Relaxed structures: CsMgBi

In CsMgBi, a fraction x of the Cs atoms was replaced by Rb. Every composition used one cell of 12 atoms with 4 of these sites, and the atoms and the lattice relaxed.

CsMgBi (P4/nmm), relaxed in HSE06 (our DFT code):
{"group": "P4/nmm", "origin": 2, "cell": {"a": 5.035, "c": 9.186}, "sites": [["Bi", "2c", 0.25, 0.25, 0.1806], ["Cs", "2c", 0.25, 0.25, 0.6525], ["Mg", "2a", 0.25, 0.75, 0]]}

CsMgBi (P4/nmm), relaxed in r2SCAN+rVV10 (VASP):
{"group": "P4/nmm", "origin": 2, "cell": {"a": 5.008, "c": 9.046}, "sites": [["Bi", "2c", 0.25, 0.25, 0.1843], ["Cs", "2c", 0.25, 0.25, 0.6438], ["Mg", "2a", 0.25, 0.75, 0]]}

Cs3RbMg4Bi4 (I4mm), relaxed in PBEsol (our DFT code):
{"group": "I4mm", "cell": {"a": 7.042, "c": 17.854}, "sites": [["Bi", "2a", 0, 0, 0.1554], ["Bi", "2a", 0, 0, 0.6582], ["Bi", "4b", 0, 0.5, 0.345], ["Cs", "2a", 0, 0, 0.4277], ["Cs", "4b", 0, 0.5, 0.0742], ["Mg", "8c", 0.2487, 0.2487, 0.2506], ["Rb", "2a", 0, 0, 0.9177]]}

Cs3RbMg4Bi4 (I4mm), relaxed in r2SCAN (our DFT code):
{"group": "I4mm", "cell": {"a": 7.099, "c": 18.167}, "sites": [["Bi", "2a", 0, 0, 0.158], ["Bi", "2a", 0, 0, 0.6609], ["Bi", "4b", 0, 0.5, 0.3428], ["Cs", "2a", 0, 0, 0.4291], ["Cs", "4b", 0, 0.5, 0.073], ["Mg", "8c", 0.2488, 0.2488, 0.2508], ["Rb", "2a", 0, 0, 0.9171]]}

CsRbMg2Bi2 (P4mm), relaxed in HSE06 (our DFT code):
{"group": "P4mm", "cell": {"a": 5.003, "c": 9.025}, "sites": [["Bi", "1a", 0, 0, 0.1897], ["Bi", "1b", 0.5, 0.5, 0.8185], ["Cs", "1a", 0, 0, 0.6476], ["Mg", "2c", 0, 0.5, 0.0028], ["Rb", "1b", 0.5, 0.5, 0.3386]]}

CsRbMg2Bi2 (P4mm), relaxed in r2SCAN+rVV10 (VASP):
{"group": "P4mm", "cell": {"a": 4.984, "c": 8.895}, "sites": [["Bi", "1a", 0, 0, 0.1924], ["Bi", "1b", 0.5, 0.5, 0.8144], ["Cs", "1a", 0, 0, 0.6422], ["Mg", "2c", 0, 0.5, 0.0025], ["Rb", "1b", 0.5, 0.5, 0.3461]]}

CsRb3Mg4Bi4 (I4mm), relaxed in PBEsol (our DFT code):
{"group": "I4mm", "cell": {"a": 7.003, "c": 17.497}, "sites": [["Bi", "2a", 0, 0, 0.1508], ["Bi", "2a", 0, 0, 0.6542], ["Bi", "4b", 0, 0.5, 0.3462], ["Cs", "2a", 0, 0, 0.4289], ["Mg", "8c", 0.2488, 0.2488, 0.2495], ["Rb", "2a", 0, 0, 0.9212], ["Rb", "4b", 0, 0.5, 0.0772]]}

CsRb3Mg4Bi4 (I4mm), relaxed in r2SCAN (our DFT code):
{"group": "I4mm", "cell": {"a": 7.057, "c": 17.721}, "sites": [["Bi", "2a", 0, 0, 0.1525], ["Bi", "2a", 0, 0, 0.6563], ["Bi", "4b", 0, 0.5, 0.344], ["Cs", "2a", 0, 0, 0.4307], ["Mg", "8c", 0.2489, 0.2489, 0.2494], ["Rb", "2a", 0, 0, 0.9214], ["Rb", "4b", 0, 0.5, 0.0767]]}

RbMgBi (P4/nmm), relaxed in r2SCAN+rVV10 (VASP):
{"group": "P4/nmm", "origin": 2, "cell": {"a": 4.955, "c": 8.658}, "sites": [["Bi", "2c", 0.25, 0.25, 0.196], ["Mg", "2a", 0.25, 0.75, 0], ["Rb", "2c", 0.25, 0.25, 0.6484]]}
